Relaxed structures: amorphous Ge7Te78S15

A learned potential made each cell by melting and quenching, and DFT then relaxed it at 0 K.

A cell of the glass, with its volume free (7 Ge, 15 S and 78 Te atoms), relaxed in r2SCAN+rVV10:
100
Lattice="15.0977 0 0 0 15.0977 0 0 0 15.0977" pbc="T T T"
Te 2.976 10.356 0.101
Te 6.897 5.338 0.159
Te 3.206 6.115 0.166
Te 4.946 8.342 0.351
Te 14.25 13.567 0.538
Te 10.393 11.636 0.683
Te 10.744 0.287 0.903
Te 9.931 8.922 0.945
Te 0.391 3.603 1.13
Te 6.821 11.421 1.378
Te 5.216 0.862 1.533
Te 11.55 5.713 1.728
Te 4.224 12.343 1.715
Te 1.111 13.115 2.436
Te 14.412 9.519 2.458
Te 2.099 0.602 2.57
Te 5.157 3.477 2.596
Te 1.086 5.771 2.699
Te 12.668 14.573 2.716
Te 8.997 2.643 3.187
Te 7.56 7.056 3.237
Te 8.718 13.55 3.4
Te 3.463 8.577 3.485
Te 12.539 10.94 3.9
Te 11.306 3.948 3.955
Te 7.73 9.643 4.062
S 14.121 5.822 4.262
Te 6.336 14.519 4.357
Te 5.115 6.48 4.463
S 14.846 2.53 4.828
Te 10.364 0.245 4.876
Te 11.2 8.757 4.936
Te 7.017 3.343 5.093
Te 1.3 8.603 5.312
Te 3.33 0.694 5.408
Ge 14.985 4.508 5.834
Te 4.878 11.695 5.783
S 14.812 14.333 5.788
Te 2.389 5.25 5.98
Ge 0.883 1.116 6.137
Te 0.988 11.186 6.193
S 11.396 13.461 6.283
Te 10.173 5.834 6.615
Te 13.124 8.121 6.814
Te 7.728 9.194 6.874
Te 8.902 11.643 7.216
Te 6.619 13.443 7.179
Ge 13.091 14.554 7.22
S 12.363 1.594 7.34
Te 9.029 3.296 7.294
Te 4.816 9.693 7.65
Te 4.937 3.477 7.818
S 13.897 4.726 7.783
S 8.464 0.516 8.076
Te 4.35 0.749 8.088
Te 13.099 10.458 8.225
S 0.947 1.75 8.278
Ge 13.99 2.598 8.515
Te 2.682 5.966 8.668
Te 2.152 10.546 8.689
Te 0.838 8.046 8.939
Te 9.645 7.017 9.1
S 13.637 13.786 9.187
Te 7.006 4.351 9.386
S 4.209 13.016 9.983
Ge 8.163 0.421 10.237
Te 11.615 0.127 10.304
Te 11.341 9.835 10.36
Te 11.088 5.169 10.593
Te 6.749 9.817 10.633
S 7.926 13.303 10.755
S 6.085 1.001 11.001
Te 13.56 2.426 11.098
Te 13.302 6.804 11.109
Te 3.142 3.288 11.337
Ge 5.84 13.885 11.264
S 9.675 1.443 11.472
Te 4.123 9.315 11.512
Te 0.295 4.858 11.597
Te 5.187 5.327 11.653
Te 0.889 14.51 11.753
Te 13.045 11.44 11.856
Ge 3.637 11.9 11.872
Te 1.085 8.303 12.101
S 1.478 12.252 12.415
Te 11.576 13.606 12.612
Te 7.997 6.421 12.785
Te 8.05 9.258 13.009
S 5.081 13.064 13.198
Te 6.717 3.144 13.473
Te 3.644 2.146 13.835
Te 1.239 0.692 14.16
Te 14.141 4.966 14.176
Te 11.871 8.013 14.188
Te 8.259 12.364 14.198
Te 12.254 2.125 14.485
Te 0.983 7.839 14.841
Te 10.379 4.127 14.93
Te 13.582 10.091 14.936
Te 7.603 1.011 15.043

A cell of the glass, with its volume free (7 Ge, 15 S and 78 Te atoms), relaxed in r2SCAN+rVV10:
100
Lattice="15.1344 0 0 0 15.1344 0 0 0 15.1344" pbc="T T T"
S 5.761 14.215 0.183
Te 14.424 14.258 0.374
Te 1.885 1.849 0.514
Te 13.952 10.061 0.771
Te 5.853 11.058 1.121
Te 10.467 12.907 1.077
Te 14.011 5.619 1.23
Te 5.294 8.372 1.329
S 12.136 8.387 1.465
Te 4.47 2.42 2.052
Te 10.185 9.633 2.064
Ge 4.995 14.991 2.157
S 3.221 13.649 2.292
Te 10.187 1.476 2.481
Te 13.434 1.948 2.929
Te 2.887 9.852 2.86
Te 6.56 5.356 3.089
Te 0.981 7.818 3.068
Te 1.075 1.897 3.331
Te 9.261 5.749 3.316
Te 7.46 11.48 3.41
Te 2.485 5.554 3.478
Te 13.092 4.623 3.701
S 6.539 14.84 3.724
Te 10.901 14.229 3.799
Te 6.819 2.269 3.883
Te 13.929 11.359 4.205
Te 14.972 13.969 4.171
Te 2.518 13.442 4.657
Te 6.617 9.196 4.823
Te 10.492 9.204 4.918
Te 4.071 10.031 5.382
Te 12.99 7.676 5.49
Te 9.138 4.482 5.879
Te 11.194 11.753 5.888
Te 4.929 2.397 5.974
Te 6.015 6.197 6.064
Te 2.877 6.007 6.227
Te 11.607 2.67 6.32
Te 0.55 2.453 6.374
Te 15.127 9.964 6.366
S 8.742 11.994 6.541
S 8.319 0.658 6.876
Te 15.072 6.011 6.918
Te 13.556 0.684 7.138
S 5.305 13.746 7.071
Ge 6.163 0.658 7.432
Te 2.338 0.646 7.483
Te 1.593 12.016 7.473
Ge 8.984 13.834 7.769
Te 11.424 13.98 8.541
Te 5.582 10.207 8.767
Te 8.742 4.273 8.905
Te 6.212 5.795 8.885
Te 12.095 6.888 8.892
Te 11.761 3.766 9.023
Te 0.354 7.82 9.041
Ge 5.81 12.759 9.015
Te 9.075 7.069 9.14
Te 3.154 7.396 9.315
Te 14.65 12.446 9.289
S 5.797 1.627 9.436
S 7.844 13.431 9.673
Te 1.954 1.417 10.096
Te 9.312 10.076 10.241
Te 14.308 1.403 10.36
Te 3.258 4.813 10.404
Te 10.816 1.28 10.517
S 4.449 13.479 10.646
Ge 5.595 0.193 11.146
Te 0.25 5.33 11.139
Te 2.045 10.452 11.149
Te 6.715 9.978 11.3
Te 12.539 5.711 11.399
Te 0.563 12.721 11.921
Te 7.996 3.562 12.187
Te 5.064 6.086 12.305
S 12.3 9.301 12.342
S 10.304 2.892 12.377
Ge 10.162 8.862 12.421
S 7.42 14.929 12.377
S 9.648 6.634 12.472
Te 12.606 12.016 12.529
Te 0.021 2.939 12.614
S 4.471 1.377 12.691
Te 13.026 14.877 13.176
Te 3.663 9.997 13.253
Te 9.909 12.517 13.262
Te 14.798 8.358 13.831
Ge 6.248 0.817 13.996
Te 8.535 9.933 14.204
Te 4.68 4.526 14.548
Te 7.13 7.365 14.553
Te 12.26 4.337 14.673
Te 2.203 8.033 14.812
Te 7.57 2.913 14.864
Te 9.949 5.947 14.862
Te 1.863 4.654 15.017
Te 1.003 12.183 14.977
Te 10.126 0.278 15.087

A cell of the glass, with its volume free (7 Ge, 15 S and 78 Te atoms), relaxed in r2SCAN+rVV10:
100
Lattice="15.2057 0 0 0 15.2057 0 0 0 15.2057" pbc="T T T"
Te 11.589 0.585 0.429
S 4.644 7.083 0.52
Te 6.631 14.427 0.829
Te 11.74 11.325 1.041
Te 2.26 3.773 1.257
S 8.006 8.44 1.282
Te 9.204 12.414 1.432
Te 0.944 12.474 1.487
Te 3.927 13.562 1.476
Te 0.246 6.985 1.72
Ge 4.814 11.151 1.841
Te 14.873 0.095 1.951
Te 13.063 2.534 2.047
Te 4.859 2.771 1.979
Ge 4.007 7.795 2.545
S 3.115 9.857 2.508
S 11.541 6.826 2.616
Te 7.305 0.796 3.031
S 8.282 5.215 2.955
Te 14.482 9.27 3.024
Te 10.194 15.019 3.132
Ge 7.161 8.93 3.266
S 6.468 11.08 3.399
Te 12.632 13.161 3.532
Te 2.201 6.243 3.578
Te 1.471 0.854 3.883
Ge 9.768 6.561 3.946
S 14.057 4.402 4.12
S 5.583 7.617 4.113
Te 11.328 2.2 4.213
Te 11.043 11.015 4.332
Ge 12.701 6.074 4.421
Te 4.74 3.87 4.588
S 8.898 8.548 4.632
Ge 7.325 4.345 4.789
Te 0.612 11.911 4.835
S 8.414 2.494 5.427
Te 14.151 8.045 5.445
Te 4.874 0.155 5.563
S 10.84 5.685 5.703
Te 0.427 14.504 5.943
S 7.379 5.861 6.439
Te 2.502 10.596 6.4
Te 6.191 13.03 6.494
Te 1.592 3.939 6.555
Te 12.923 2.58 7.077
Te 11.543 10.911 7.078
Te 6.777 2.168 7.303
Te 6.787 9.85 7.422
Te 10.882 13.65 7.518
Te 3.024 0.501 7.653
Te 3.91 4.715 7.735
Te 14.982 5.609 7.916
Te 4.513 8.392 8.032
Te 8.94 8.185 8.118
Te 10.669 1.507 8.31
Te 14.264 12.172 8.421
Te 7.675 4.571 8.52
Te 12.268 7.375 8.55
Te 0.601 9.849 8.473
Te 6.745 14.034 8.963
Te 4.46 2.364 9.271
Te 13.885 3.311 9.663
Te 1.62 6.759 9.961
Te 1.166 12.895 10.182
Te 11.356 5.328 10.264
Te 10.965 13.245 10.294
Te 13.26 9.202 10.379
Te 8.68 11.513 10.358
Te 8.316 1.872 10.622
Te 5.682 8.515 10.643
Te 4.844 12.804 10.629
Te 1.298 0.369 10.773
Te 12.229 1.032 10.758
Te 9.334 8.857 10.769
Te 4.145 0.002 11.792
Te 3.472 7.829 12.116
Te 2.588 3.371 12.186
Te 0.401 5.265 12.175
Te 10.193 3.233 12.44
Te 12.817 7.101 12.435
Te 2.129 10.434 12.477
Te 7.104 0.363 12.64
Te 6.117 4.635 12.627
Te 8.725 5.673 12.76
S 7.134 8.254 13.143
S 10.435 13.8 13.113
Te 13.467 12.968 13.378
Te 13.638 0.616 13.503
Te 8.887 12.137 13.652
Te 1.017 12.977 13.912
Te 10.61 9.943 13.964
Te 13.86 9.046 14.307
Te 6.308 2.573 14.351
Te 14.284 3.673 14.415
Te 11.843 5.023 14.426
Te 1.963 1.893 14.459
Te 1.365 8.648 14.57
S 5.498 10.655 14.985
Ge 6.247 8.55 15.104

A cell of the glass, with its volume free (7 Ge, 15 S and 78 Te atoms), relaxed in r2SCAN+rVV10:
100
Lattice="15.0987 0 0 0 15.0987 0 0 0 15.0987" pbc="T T T"
Te 1.011 11.819 0.225
Te 4.726 6.979 0.509
Te 9.938 11.727 0.491
Te 14.136 13.917 0.585
Te 13.398 3.365 0.83
Te 5.828 13.358 0.78
Te 11.76 1.077 0.995
Te 9.171 2.586 1.008
Te 6.705 4.484 1.203
Te 0.122 7.91 1.291
Te 2.4 3.533 1.624
Te 11.074 7.85 2.001
Te 7.192 8.903 2.233
Te 3.062 6.144 2.545
Te 4.771 11.315 2.454
Te 8.277 14.867 2.508
Te 14.885 4.275 3.13
Te 8.764 6.726 3.164
Te 2.966 13.286 3.325
Te 8.597 11.006 3.422
Te 6.051 1.346 3.459
Te 10.707 4.144 3.503
S 3.178 8.968 3.675
Te 0.491 10.439 3.651
Te 13.434 12.318 3.732
Te 10.824 14.956 3.76
Te 11.055 9.725 4.005
Te 14.794 14.729 4.207
Te 12.81 5.09 5.039
Te 6.239 5.6 4.965
Te 4.617 14.718 5.016
Te 3.8 3.921 5.147
Te 14.27 8.423 5.068
Te 0.886 2.843 5.587
Te 9.125 3.308 5.654
Ge 3.77 9.238 5.74
S 10.161 13.508 5.679
S 6.027 9.241 6.044
Te 1.889 5.846 6.118
S 3.528 11.351 6.579
Te 11.011 7.213 6.734
Te 11.254 2.115 6.952
S 7.335 12.29 7.014
Te 14.637 14.564 7.025
S 2.916 7.799 7.232
Te 12.454 11.402 7.253
Ge 9.918 15.049 7.259
Ge 5.591 10.972 7.381
Te 6.758 6.605 7.462
Te 14.652 9.772 7.477
S 7.77 0.589 7.639
Te 4.651 2.942 7.798
S 1.793 14.749 7.76
Te 9.167 8.705 8.117
Te 2 2.126 8.235
Te 14.258 5.263 8.439
Te 8.078 4.424 8.548
Ge 6.973 13.839 8.594
Te 11.512 5.345 8.773
S 4.769 14.152 8.8
S 10.8 13.981 9.031
Te 10.929 10.565 9.463
S 5.502 10.613 9.596
Te 1.77 11.635 9.709
Te 13.746 1.757 9.949
Ge 4.206 12.397 10.1
S 9.394 1.938 10.249
Te 13.16 8.75 10.358
Te 13.74 14.079 10.463
S 7.721 13.551 10.683
Ge 9.577 14.837 10.715
Te 2.502 4.69 10.785
Te 0.01 6.467 10.82
Te 4.732 2.85 10.896
Te 6.908 5.069 11.013
S 3.013 0.935 11.307
Te 4.378 7.108 11.341
Te 8.103 9.26 11.359
Te 9.607 6.947 11.807
Te 0.916 13.333 11.804
Te 12.976 3.084 12.213
Te 2.193 8.724 12.209
Te 10.098 3.075 12.261
S 4.557 12.707 12.301
Te 11.927 8.307 12.823
Ge 4.179 14.899 12.811
Te 5.916 9.08 12.998
Te 10.703 14.763 13.023
Te 11.19 12.029 13.058
Te 6.517 0.919 13.409
Te 0.342 0.567 13.924
Te 5.286 3.344 14.025
Te 2.006 4.345 14.001
Te 14.838 6.037 14.273
Te 8.231 6.205 14.287
Te 7.48 11.841 14.282
Te 3.169 9.33 14.777
Te 10.624 4.911 15.036
Te 13.942 9.987 15.047
Te 2.812 14.869 15.058

A cell of the glass, with its volume free (7 Ge, 15 S and 78 Te atoms), relaxed in r2SCAN+rVV10:
100
Lattice="15.1677 0 0 0 15.1677 0 0 0 15.1677" pbc="T T T"
Te 1.299 4.631 0.367
Te 14.448 6.599 0.635
Te 3.529 12.357 0.631
Te 5.388 14.357 0.561
Te 9.973 11.77 1.165
Te 5.532 10.04 1.318
S 4.952 2.862 1.451
S 7.876 5 1.543
Te 14.833 14.757 1.483
Te 1.08 8.486 1.728
S 12.844 2.923 1.805
S 11.062 6.233 2.477
Ge 5.953 4.521 2.609
Te 4.414 6.595 2.551
Te 5.179 0.84 2.833
Te 1.757 3.367 2.804
Te 12.886 9.827 2.76
Te 11.073 13.844 2.944
Te 8.612 15.158 2.894
Ge 11.868 4.304 3.265
Ge 9.152 5.387 3.315
Te 10.159 9.988 3.269
Ge 14.463 2.877 3.366
Te 14.626 12.029 3.663
Te 6.308 10.728 3.871
S 10.002 3.514 4.202
S 14.438 0.922 4.448
S 5.263 12.829 4.436
S 1.666 13.66 4.448
S 6.385 3.706 4.648
S 13.623 4.576 4.612
Te 14.619 7.946 4.747
S 8.348 6.8 4.838
S 2.765 10.135 4.756
Ge 0.559 10.26 5.238
Ge 3.192 12.295 5.21
Te 12.113 0.593 5.262
S 4.94 6.983 5.603
Te 8.885 14.621 5.641
Ge 6.638 5.637 5.789
Te 1.805 3.181 6.265
Te 1.441 6.736 6.33
Te 6.91 1.001 6.696
Te 8.541 10.217 6.715
Te 2.675 0.553 6.802
Te 10.896 11.859 6.838
Te 13.847 13.341 6.757
Te 10.627 7.676 7.326
Te 12.169 5.281 7.427
Te 14.247 2.452 7.501
Te 0.365 11.151 7.716
Te 3.129 12.584 7.903
Te 8.82 2.767 7.965
Te 4.793 9.762 8.248
Te 6.879 5.046 8.345
Te 4.427 6.947 8.275
Te 15.074 6.738 8.648
Te 4.333 1.504 8.955
Te 12.256 9.238 8.955
Te 5.662 13.867 9.013
Te 2.64 3.978 9.109
Te 10.268 13.064 9.165
Te 7.373 9.989 9.254
Te 13.645 14.038 9.48
Te 12.248 1.799 9.641
Te 11.047 4.384 9.79
Te 0.047 2.811 10.047
Te 1.305 8.508 10.304
Te 8.485 1.301 10.416
Te 1.039 15.023 10.45
Te 10.375 10.407 10.652
Te 3.633 7.244 11.129
Te 1.968 12.354 11.435
Te 4.873 12.931 11.53
Te 6.954 3.143 11.747
Te 9.437 7.698 11.679
Te 3.425 4.203 11.88
Te 14.189 11.742 11.883
Te 3.555 1.288 12.013
Te 14.333 6.226 11.982
S 13.003 8.237 12.226
Te 5.738 9.889 12.566
Te 13.776 0.073 12.788
Te 9.444 12.895 12.774
S 7.907 14.778 12.851
Te 8.976 4.563 13.015
Te 6.474 7.25 13.55
Te 12.732 4.682 13.676
Te 14.93 2.592 13.906
Te 10.521 2.369 13.957
Te 9.645 8.005 14.353
Te 14.956 11.032 14.445
Te 12.404 8.816 14.497
Te 2.084 9.369 14.454
Te 7.379 11.245 14.462
Te 1.253 13.824 14.478
Te 2.411 1.309 14.643
Te 8.402 0.872 14.892
Te 4.296 6.166 14.945
Te 12.492 14.489 15.129

A cell of the glass, with its volume free (7 Ge, 15 S and 78 Te atoms), relaxed in r2SCAN+rVV10:
100
Lattice="15.0558 0 0 0 15.0558 0 0 0 15.0558" pbc="T T T"
Te 13.508 11.094 0.025
S 3.378 0.879 0.125
Te 14.797 6.946 0.107
Te 2.564 10.017 0.159
Ge 2.537 4.274 0.46
S 2.066 6.456 0.719
Te 5.13 4.351 0.793
Te 11.848 4.563 0.808
Te 14.359 0.247 0.909
Te 8.439 6.578 1.414
Ge 1.694 1.053 1.616
Te 9.924 9.722 1.671
Te 11.569 12.023 1.834
Te 0.289 9.5 1.851
Te 7.747 1.915 1.995
Te 7.346 13.684 2.042
Te 5.245 11.917 2.101
S 1.585 3.234 2.226
Te 10.45 0.944 2.645
Te 13.466 3.902 3.179
S 1.031 11.519 3.196
Te 10.417 6.649 3.401
S 2.09 14.973 3.472
Te 13.358 0.686 3.658
Te 4.368 5.054 3.789
Te 5.998 7.239 3.841
Te 13.093 9.434 4.1
Te 4.189 0.981 4.156
Te 7.233 2.571 4.647
Te 11.075 4.188 4.55
Te 5.587 13.736 4.692
Te 4.316 9.583 4.799
Te 9.786 12.117 4.849
Ge 0.423 10.28 4.949
S 13.175 13.496 4.893
Te 1.887 8.056 4.955
Te 7.721 10.261 5.182
Te 14.05 6.856 5.712
Te 2.995 12.234 5.929
Te 9.33 1.284 5.962
S 0.757 3.405 6.131
Te 7.423 6.161 6.431
Te 11.683 10.55 6.355
Te 9.511 8.4 6.662
S 0.766 11.419 6.81
Ge 13.81 14.316 6.861
S 0.935 14.937 6.925
S 12.934 1.333 7.28
Te 7.941 14.13 7.302
Ge 0.038 1.826 7.519
Te 3.734 1.726 7.67
Te 0.078 5.146 7.715
Te 13.657 8.48 7.949
Te 3.454 6.003 8.024
Te 10.824 13.592 8.21
Te 6.928 11.333 8.319
Te 9.134 4.511 8.383
Te 11.286 6.424 8.366
Te 6.151 2.736 8.466
Te 5.812 7.461 8.471
Te 4.244 12.286 8.522
S 13.298 13.015 8.562
Te 1.823 8.56 9.2
Te 10.191 10.482 9.464
Te 6.93 0.312 9.698
S 0.366 2.292 9.706
Ge 2.62 2.484 9.881
Te 0.277 10.626 10.4
Te 1.529 13.09 10.422
Te 10.315 0.229 10.528
Te 3.158 4.943 10.569
Te 9.626 7.823 10.644
Te 4.185 9.141 10.605
Te 7.987 5.14 10.834
Te 6.574 12.368 10.9
Te 14.41 5.757 11.134
Te 12.866 0.256 11.379
Te 12.153 4.217 11.402
S 3.308 1.035 11.503
Te 13.066 8.091 11.781
Te 7.482 9.297 11.938
Te 10.428 11.66 12.014
Te 12.988 12.544 12.241
Te 3.451 12.501 12.45
Te 4.002 7.602 12.983
Te 5.808 3.6 13.082
Te 0.398 9.017 13.121
Te 6.773 1.027 13.204
Te 6.712 6.944 13.26
S 0.434 0.05 13.42
Ge 2.153 1.433 13.39
Te 9.476 1.977 13.472
S 1.603 3.623 13.569
Te 12.61 2.79 13.753
Te 9.973 6.231 14.116
Te 5.788 11.217 14.392
Te 8.005 12.956 14.437
Te 11.6 8.643 14.622
Te 1.638 12.643 14.552
Te 10.512 14.919 15.043
